Relaxed crystal structures

CeIr2Si (I41/amd), relaxed in PBE:
{"group": "I4_1/amd", "origin": 2, "cell": {"a": 4.054, "c": 36.016}, "sites": [["Ce", "8e", 0, 0.25, 0.0506], ["Ir", "4a", 0, 0.75, 0.125], ["Ir", "4b", 0, 0.25, 0.375], ["Ir", "8e", 0, 0.25, 0.2271], ["Si", "8e", 0, 0.25, 0.1611]]}

ScIrSi2 (Pnma), relaxed in PBE:
{"group": "Pnma", "cell": {"a": 6.35, "b": 4.064, "c": 9.565}, "sites": [["Sc", "4c", 0.2361, 0.25, 0.3144], ["Ir", "4c", 0.5885, 0.25, 0.9023], ["Si", "4c", 0.2304, 0.25, 0.0252], ["Si", "4c", 0.9613, 0.25, 0.8393]]}

Nb3Ir2Si3 (Cmcm), no spin, relaxed in PBE:
{"group": "Cmcm", "cell": {"a": 3.821, "b": 10.213, "c": 12.59}, "sites": [["Nb", "8f", 0, 0.4403, 0.1205], ["Nb", "4c", 0, 0.137, 0.25], ["Ir", "8f", 0, 0.7238, 0.0875], ["Si", "8f", 0, 0.1021, 0.0418], ["Si", "4c", 0, 0.8499, 0.25]]}

Nb4Ir7Si6 (Im-3m), no spin, relaxed in PBE:
{"group": "Im-3m", "cell": {"a": 7.992}, "sites": [["Nb", "8c", 0.25, 0.25, 0.25], ["Ir", "2a", 0, 0, 0], ["Ir", "12d", 0.25, 0, 0.5], ["Si", "12e", 0.3141, 0, 0]]}

MoIrSi (Pnma), relaxed in PBE:
{"group": "Pnma", "cell": {"a": 6.196, "b": 3.898, "c": 7.125}, "sites": [["Mo", "4c", 0.0269, 0.25, 0.6702], ["Ir", "4c", 0.1458, 0.25, 0.0634], ["Si", "4c", 0.2593, 0.25, 0.379]]}
